Relaxed structures: amorphous Si56La35Sr9 oxide

A learned potential made each cell by melting and quenching, and DFT then relaxed it at 0 K.

A cell of the glass, with its volume free (La12O61Si20Sr3), relaxed in r2SCAN+rVV10:
96
Lattice="11.1584 0 0 0 11.1584 0 0 0 11.1584" pbc="T T T"
O 2.882 1.413 0.068
La 6.23 7.646 0.321
O 6.248 5.028 0.542
O 6.762 0.838 0.576
O 2.284 7.389 0.574
O 9.817 8.572 0.583
La 8.951 10.762 0.625
O 9.19 3.565 1.049
O 3.731 5.208 1.124
La 2.191 10.567 1.231
O 4.624 10.562 1.154
La 2.282 3.195 1.401
O 4.812 2.96 1.643
Si 5.152 4.516 1.59
O 0.67 1.573 1.723
Si 3.179 6.646 1.762
O 7.387 9.195 1.854
O 4.491 7.512 2.013
La 10.939 7.438 2.432
Si 9.409 3.973 2.586
O 9.819 0.216 2.767
La 5.569 1.037 2.789
O 7.416 6.78 2.787
O 10.373 5.238 2.859
O 2.157 6.195 2.911
Si 10.882 1.413 2.984
O 1.16 9.297 2.991
O 3.086 0.915 3.067
O 5.484 5.049 3.119
Si 7.553 8.383 3.233
O 7.956 4.215 3.328
O 10.088 2.762 3.454
Si 6.976 5.457 3.655
O 2.034 3.185 3.863
O 8.974 8.501 3.986
O 0.655 1.047 4.319
Si 2.225 1.624 4.261
O 6.278 8.602 4.289
O 7.298 11.013 4.316
O 0.527 7.414 4.622
Si 1.413 8.808 4.572
O 5.321 2.318 4.797
La 0.794 5.063 4.857
Sr 4.189 6.71 4.967
O 2.939 8.631 4.972
Si 6.314 10.037 5.13
La 9.772 10.54 5.133
O 6.84 5.74 5.238
O 4.865 10.834 5.151
O 0.752 9.831 5.636
O 2.986 1.353 5.717
Si 4.642 1.221 5.766
O 2.564 5.129 6.188
O 10.095 5.762 6.4
O 6.76 9.597 6.61
Sr 6.55 3.599 6.694
La 8.002 7.244 6.827
O 8.987 0.76 6.933
O 9.418 9.052 7.021
O 9.976 3.208 7.122
O 5.396 1.3 7.178
Sr 2.707 9.66 7.226
O 4.248 7.666 7.3
Si 9.793 4.763 7.598
Si 9.546 1.855 7.973
O 5.231 5.293 7.967
O 8.259 5.012 8.078
La 2.988 4.657 8.281
La 6.996 11.099 8.339
Si 5.11 6.886 8.388
O 0.314 10.022 8.405
Si 9.989 9.343 8.489
O 10.878 1.425 8.807
O 6.563 7.452 8.765
O 2.211 0.548 8.898
O 8.261 2.204 8.936
O 10.77 4.934 8.909
O 3.758 2.726 9.027
O 9.967 7.831 9.157
Si 0.651 0.188 9.344
O 1.605 6.656 9.33
O 9.039 10.29 9.395
Si 3.428 1.341 9.717
O 4.828 0.438 9.803
O 4.169 6.88 9.837
O 2.712 9.162 9.834
Si 0.6 5.533 10.055
Si 2.698 7.629 10.147
La 7.965 4.18 10.431
O 6.479 9.788 10.427
O 1.529 4.375 10.593
Si 9.646 7.374 10.684
O 8.285 6.561 10.831
O 0.355 10.968 10.868
O 10.835 6.305 11.142
Si 5.626 10.974 11.128

A cell of the glass, with its volume free (La14O66Si21Sr3), relaxed in r2SCAN+rVV10:
104
Lattice="11.3582 0 0 0 11.3582 0 0 0 11.3582" pbc="T T T"
O 2.056 2.446 0.064
O 10.61 10.568 0.141
Si 3.56 2.88 0.175
O 3.63 4.54 0.331
Si 10.382 2.647 0.542
La 1.436 0.082 0.71
O 5.414 0.081 0.737
O 8.833 2.3 0.781
O 1.919 9.025 0.914
O 8.127 10.927 0.873
O 8.537 5.27 0.976
Si 2.386 7.498 1.143
La 10.645 8.3 1.16
O 11.164 1.516 1.4
O 4.521 2.486 1.436
O 10.899 4.032 1.397
O 6.271 6.367 1.354
O 1.097 6.53 1.447
Si 4.74 0.913 1.94
O 3.64 7.124 2.034
Si 7.777 6.215 2.053
La 6.414 9.589 2.075
O 3.246 0.342 2.29
O 8.418 7.659 2.275
La 9.323 0.674 2.646
O 1.801 3.809 2.841
Si 0.233 3.96 2.9
O 11.034 10.297 2.859
La 3.719 5.032 2.989
O 5.666 0.687 3.265
O 7.763 5.345 3.449
O 0.238 7.945 3.636
O 10.732 2.828 3.703
O 11.166 5.387 3.653
O 5.697 3.55 3.884
O 5.061 9.171 3.861
Si 0.12 9.5 4.183
O 8.109 10.296 4.17
Si 6.462 4.843 4.395
O 5.48 6.114 4.364
Si 0.75 6.556 4.373
O 2.318 6.285 4.523
La 3.637 10.9 4.487
O 8.889 1.632 4.901
O 1.473 9.942 4.917
Si 10.329 2.329 5.231
O 10.371 9.595 5.404
O 3.673 1.63 5.5
La 6.485 1.745 5.498
La 9.32 5.772 5.5
Si 8.709 9.685 5.533
La 5.628 8.024 5.714
O 0.155 1.397 5.839
O 7.189 4.553 5.815
O 0.137 6.604 5.87
O 8.086 8.198 5.909
O 5.667 10.962 6.086
O 10.205 3.639 6.195
O 2.25 3.723 6.609
Si 3.41 2.609 6.734
O 8.581 10.513 6.989
La 2.361 6.043 7.063
O 3.381 10.236 7.121
La 0.909 10.784 7.118
O 4.896 3.111 7.181
O 4.753 6.383 7.218
Si 4.949 10.556 7.469
O 7.647 1.531 7.822
O 8.664 5.667 7.78
O 2.736 1.704 8.044
La 0.253 2.837 7.999
La 6.211 4.779 8.036
Si 8.79 0.436 8.057
O 10.322 0.911 8.105
O 5.632 9.207 8.057
O 10.286 7.527 8.307
O 1.698 7.94 8.328
O 0.078 5.173 8.377
Si 10.029 5.943 8.59
O 4.984 0.352 8.658
Sr 7.975 8.59 8.661
O 11.344 9.795 8.897
Si 0.267 8.228 9.052
Si 3.654 1.082 9.278
O 2.793 4.953 9.275
O 8.499 11.085 9.589
Sr 3.634 9.047 9.752
O 2.75 11.351 10.023
O 7.367 4.027 10.121
O 9.714 5.514 10.146
O 4.341 2.304 10.178
O 5.132 6.068 10.195
O 10.873 3.001 10.397
O 7.453 6.633 10.352
Si 3.616 5.618 10.451
O 0.202 7.489 10.488
Sr 6.961 1.565 10.653
Si 8.228 5.206 10.743
La 0.733 5.093 10.923
O 2.84 6.948 10.944
O 8.892 8.805 10.869
Si 9.086 10.391 11.008
Si 6.089 6.993 11.194
O 5.659 8.508 11.227

A cell of the glass, with its volume free (La12O62Si20Sr4), relaxed in r2SCAN+rVV10:
98
Lattice="11.2232 0 0 0 11.2232 0 0 0 11.2232" pbc="T T T"
O 6.922 0.073 0.226
O 2.755 5.768 0.165
La 0.999 0.168 0.444
O 11.119 2.292 0.607
Si 1.304 5.467 0.734
O 6.46 8.28 0.687
O 9.431 7.647 0.786
O 4.505 10.018 0.806
O 5.665 3.046 0.897
La 4.94 6.118 0.863
O 8.205 2.761 1.318
O 7.067 5.226 1.312
La 8.517 9.77 1.274
La 4.703 0.998 1.529
O 9.896 5.229 1.471
O 0.731 6.811 1.509
Si 6.936 3.665 1.707
Si 5.425 9.024 1.747
O 1.298 4.299 1.841
Si 10.32 6.742 1.786
O 11.216 9.877 2.055
O 4.452 7.907 2.388
O 2.583 11.119 2.554
Sr 10.207 3.164 2.675
O 6.407 9.885 2.715
O 2.688 2.421 2.814
Si 2.082 3.918 3.192
O 0.354 0.993 3.341
O 6.7 3.602 3.349
O 3.319 4.978 3.329
Sr 2.198 8.52 3.251
O 10.175 7.144 3.359
Si 10.869 10.646 3.438
O 9.273 10.93 3.399
Si 1.989 1.085 3.452
O 5.048 0.741 3.982
O 8.174 5.604 4.218
O 0.963 3.742 4.304
Si 6.827 4.744 4.49
Si 9.081 6.936 4.535
O 5.497 5.651 4.65
O 0.447 9.934 4.654
La 7.27 10.758 4.725
Si 3.836 5.481 4.844
O 8.214 8.238 4.797
O 2.501 1.119 5.028
O 3.259 6.968 5.087
Si 4.033 0.396 5.154
O 3.503 10.087 5.329
O 7.009 3.953 5.906
O 3.482 4.311 5.882
O 9.897 6.628 5.938
O 8.532 1.818 6.269
O 6.409 9.532 6.326
O 9.148 10.53 6.359
O 4.683 1.003 6.542
Sr 1.304 3.218 6.596
La 4.527 8.332 6.597
O 11.116 1.119 6.717
La 1.359 10.505 6.695
O 9.525 4.147 6.79
Si 9.577 0.731 6.945
Si 8.148 3.296 6.895
Si 10.144 5.615 7.239
La 8.364 8.426 7.238
O 0.47 5.345 7.532
Sr 5.048 3.679 7.667
O 1.716 8.465 7.799
O 4.521 6.083 7.85
Si 4.316 0.533 8.091
O 4.085 10.173 8.163
O 2.845 1.31 8.27
O 7.404 3.168 8.287
O 9.244 6.324 8.38
O 6.381 7.797 8.38
O 9.28 0.657 8.586
O 10.632 9.516 8.572
La 2.229 6.079 8.968
O 5.437 1.037 9.115
O 3.075 3.745 9.108
Si 5.459 6.649 9.058
Si 0.884 8.852 9.182
O 0.835 2.458 9.445
O 8.177 9.61 9.426
Si 9.544 10.458 9.413
Si 2.491 2.322 9.581
O 1.503 10.183 9.833
O 6.261 5.537 9.901
O 9.564 3.532 10.022
O 0.718 7.518 10.012
La 5.75 9.728 9.979
O 4.433 7.438 10.052
La 7.648 1.909 10.328
Si 11.059 3.239 10.531
La 8.628 5.712 10.64
O 0.503 4.776 10.688
O 9.952 10.913 10.888
O 2.917 1.614 10.962

A cell of the glass, with its volume free (La12O61Si20Sr3), relaxed in r2SCAN+rVV10:
96
Lattice="11.0821 0 0 0 11.0821 0 0 0 11.0821" pbc="T T T"
Si 6.889 7.314 0.003
O 9.874 3.267 0.116
O 3.605 5.709 0.085
O 7.582 5.866 0.074
Si 2.101 0.926 0.18
La 3.425 8.431 0.585
O 4.516 3.087 0.709
O 7.591 2.023 0.804
Sr 10.201 8.215 0.851
O 2.366 10.691 1.04
O 1.754 2.192 1.106
O 10.556 10.71 1.256
O 1.46 7.32 1.442
O 6.077 7.457 1.447
O 5.334 10.08 1.433
Si 10.144 3.578 1.721
La 6.338 4.273 1.716
La 2.497 4.349 2.035
O 0.061 4.784 1.988
O 10.478 2.217 2.526
O 8.725 4.02 2.459
Si 6.972 7.504 2.844
O 8.505 8.064 2.835
Si 5.948 10.146 2.892
La 1.048 0.651 2.992
Si 1.744 7.392 3.016
O 7.451 10.698 2.967
O 4.612 5.037 3.173
O 3.037 8.366 3.151
O 5.994 2.381 3.349
O 7.158 5.982 3.275
La 8.37 1.69 3.392
La 9.615 5.986 3.627
O 0.334 8.127 3.662
O 6.088 8.666 3.704
O 2.439 2.57 3.845
O 1.805 5.97 3.763
O 4.926 10.987 3.896
Si 5.497 1.369 4.488
O 9.915 0.358 4.77
Si 4.753 5.373 4.759
O 1.529 10.289 4.751
Si 0.685 8.951 5.062
O 6.827 0.962 5.326
Si 3.072 2.863 5.297
O 10.49 4.728 5.324
O 4.439 6.839 5.307
La 3.818 9.007 5.296
La 8.283 9.518 5.29
O 3.648 4.383 5.466
O 6.186 4.929 5.503
O 4.379 1.876 5.558
O 8.046 7.042 5.621
O 1.752 8.089 5.945
O 10.436 9.071 5.957
O 9.329 2.41 6.153
Sr 1.619 5.681 6.302
Si 7.273 5.822 6.323
Si 9.918 0.833 6.353
O 2.03 2.837 6.511
Si 9.786 3.945 6.527
O 8.338 4.669 6.858
O 8.667 0.057 7.055
O 0.139 0.764 7.289
O 3.246 10.211 7.55
La 6.938 1.726 7.588
O 5.042 8.416 7.665
O 6.657 6.297 7.779
O 10.669 3.962 7.863
O 0.281 7.031 8.002
La 0.899 9.391 8.076
O 5.966 10.769 8.071
O 4.053 6.072 8.433
Si 5.359 7.024 8.424
Si 4.612 9.912 8.353
La 1.258 2.511 8.521
O 8.156 2.916 9.293
O 3.768 3.675 9.324
O 1.759 5.231 9.265
Sr 9.041 5.269 9.325
Si 0.86 6.671 9.473
O 5.689 1.804 9.689
Si 3.358 5.236 9.666
O 1.915 7.896 9.795
O 10.514 9.603 9.901
O 5.676 7.313 9.983
O 4.505 9.801 9.957
O 3.174 1.384 10.125
O 0.783 0.704 10.233
O 9.188 0.764 10.304
Si 4.396 2.497 10.312
O 10.75 6.392 10.487
Si 8.641 2.284 10.684
La 6.605 10.777 10.721
Si 10.503 10.956 10.754
O 7.772 8.639 10.874

A cell of the glass, with its volume free (La14O66Si21Sr3), relaxed in r2SCAN+rVV10:
104
Lattice="11.3836 0 0 0 11.3836 0 0 0 11.3836" pbc="T T T"
O 4.096 6.495 0.234
O 3.955 10.547 0.175
O 10.708 11.212 0.485
Si 5.235 3.324 0.706
Si 7.5 10.454 0.955
O 1.889 5.297 1.068
La 8.181 7.114 1.128
O 8.654 9.342 1.222
O 6.156 4.448 1.444
O 10.054 2.133 1.539
Si 4.5 10.159 1.64
O 8.199 0.416 1.656
Si 9.904 0.521 1.728
La 0.694 3.393 1.72
O 6.119 10.106 1.689
O 4.582 2.333 1.795
O 10.727 7.413 1.751
O 6.152 6.972 2.112
O 2.053 1.378 2.185
O 3.751 8.856 2.241
Si 5.705 5.554 2.607
Si 3.589 1.441 2.661
O 9.029 5.149 2.723
O 4.131 11.312 2.757
O 4.176 5.194 2.937
O 10.261 11.237 3.167
Si 2.905 8.668 3.625
La 10.544 8.664 3.593
O 1.482 9.435 3.595
O 2.517 7.111 3.748
O 8.388 7.462 3.738
O 1.755 4.578 3.807
O 6.632 5.241 3.942
Si 8.203 5.854 3.92
Si 3.002 5.598 3.996
O 3.577 1.926 4.238
O 6.232 1.783 4.441
Sr 1.393 0.212 4.538
La 8.037 0.308 4.457
O 0.383 2.383 4.673
Sr 10.838 4.855 4.717
O 6.45 9.986 4.804
O 9.234 2.574 4.921
O 3.824 9.142 4.893
Si 4.866 1.569 5.266
O 8.628 5.468 5.438
O 3.566 5.428 5.51
O 11.019 7.247 5.624
Si 5.066 9.939 5.642
O 9.207 9.816 5.666
O 4.551 0.096 5.823
Si 10.556 2.135 5.762
La 7.177 3.625 5.919
La 2.28 3.36 5.998
O 10.586 0.505 6.144
Sr 7.441 8.005 6.106
O 4.794 2.683 6.423
O 2.162 1.112 6.707
O 7.891 1.522 6.761
O 1.053 5.378 6.89
Si 9.893 10.593 6.884
O 10.956 3.051 7.026
Si 0.184 6.723 7.033
O 5.363 9.275 7.083
O 6.209 6.066 7.183
O 10.988 9.728 7.719
La 3.427 6.195 7.775
O 1.296 7.735 7.768
O 2.205 10.128 7.901
Si 2.192 0.392 8.123
O 8.874 11.032 8.101
O 2.918 3.768 8.214
O 10.448 6.443 8.221
Si 7.92 1.047 8.297
O 6.779 3.768 8.302
O 8.483 8.302 8.291
Si 0.997 9.206 8.416
Si 6.657 5.359 8.541
O 6.389 0.692 8.691
La 4.81 2.552 8.937
O 0.905 0.791 9.042
Si 9.106 7.019 8.981
O 3.489 0.572 9.117
La 0.638 3.476 9.191
O 8.084 5.768 9.255
O 8.77 1.848 9.444
O 4.159 7.873 9.361
La 5.338 10.041 9.37
O 5.452 5.619 9.637
O 2.199 5.608 9.955
O 0.709 9.158 10.005
La 9.61 9.918 10.152
Si 5.069 7.064 10.438
O 9.594 7.499 10.467
O 7.401 10.628 10.744
O 6.363 7.912 10.801
O 6.201 2.614 11.042
O 10.62 4.48 11.022
O 1.372 2.48 11.146
La 1.718 0.254 11.207
La 8.631 3.162 11.242
O 3.941 3.914 11.259
Si 3.036 5.294 11.321
La 0.349 6.782 11.271

A cell of the glass, with its volume free (La12O62Si20Sr4), relaxed in r2SCAN+rVV10:
98
Lattice="11.1042 0 0 0 11.1042 0 0 0 11.1042" pbc="T T T"
O 5.571 9.602 0.047
O 0.988 10.732 0.017
O 1.127 4.476 0.18
Si 8.017 5.608 0.21
Si 0.758 2.975 0.568
O 3.274 7.935 0.607
Si 6.922 2.823 0.77
O 9.478 5.716 0.831
O 10.309 2.659 0.903
O 4.043 5.547 0.937
O 4.154 0.526 1.125
O 6.956 6.325 1.197
Si 0.099 10.115 1.249
O 9.625 10.399 1.171
O 0.541 8.6 1.399
Si 5.309 10.517 1.383
O 5.562 3.212 1.61
O 1.771 2.478 1.747
Si 3.254 6.73 1.689
O 6.828 10.937 1.761
O 7.969 2.516 1.951
O 1.775 6.372 2.233
Si 9.527 2.701 2.318
O 0.764 10.823 2.644
O 4.639 9.726 2.692
O 4.178 7.173 3.04
O 9.897 1.325 3.131
O 9.854 3.973 3.231
La 8.374 6.251 3.227
Si 5.373 3.418 3.255
O 9.69 8.063 3.323
La 3.124 1.012 3.351
La 8.297 10.05 3.399
O 6.665 8.104 3.548
O 3.81 3.719 3.608
Sr 1.313 4.281 3.636
Si 5.108 8.438 3.555
La 0.938 8.159 3.741
Si 0.041 0.604 3.847
O 5.559 1.868 3.859
O 6.297 4.55 3.921
O 1.05 1.639 4.498
O 2.532 10.029 4.68
O 6.208 10.559 4.795
O 10.518 10.576 4.83
O 8.024 1.33 4.874
Si 6.487 1.032 4.961
O 1.921 6.296 5.018
La 4.474 5.656 5.197
O 4.573 8.437 5.165
O 9.033 5.73 5.47
Sr 9.288 3.248 5.578
O 8.513 9.214 5.695
O 3.313 1.472 5.923
Si 3.394 9.423 5.863
O 11.039 8.296 5.961
O 0.474 4.063 6.063
Si 10.048 9.533 6.055
O 6.607 6.662 6.385
O 5.905 1.409 6.471
Si 8.016 5.899 6.722
La 0.499 6.169 6.809
La 6.57 9.038 6.767
O 4.716 3.999 6.88
O 2.57 8.469 6.87
O 4.306 10.389 6.855
Si 4.398 0.963 6.977
La 1.453 2.314 7.148
O 10.18 1.867 7.36
O 7.833 4.417 7.369
O 3.627 6.195 7.518
O 10.024 10.317 7.456
O 8.928 6.913 7.702
Si 9.502 0.624 8.082
Si 3.912 4.655 8.124
Si 2.992 7.579 8.18
O 7.912 0.672 8.371
O 4.389 1.365 8.533
La 6.541 2.866 8.483
O 2.502 3.99 8.479
O 1.52 0.243 8.608
O 1.655 7.133 8.939
O 4.2 8.322 8.919
O 7.48 8.775 9.012
Si 8.592 7.586 9.164
O 4.93 4.694 9.398
O 10.103 0.52 9.646
Si 0.62 0.597 9.865
O 7.75 6.348 9.874
O 9.879 8 9.978
Sr 3.462 10.434 10.003
O 1.069 2.106 10.297
La 7.885 10.664 10.645
O 6.667 1.726 10.731
La 5.301 7.086 10.673
O 7.481 4.079 10.974
Sr 3.552 3.43 11.073
La 0.483 6.741 11.098
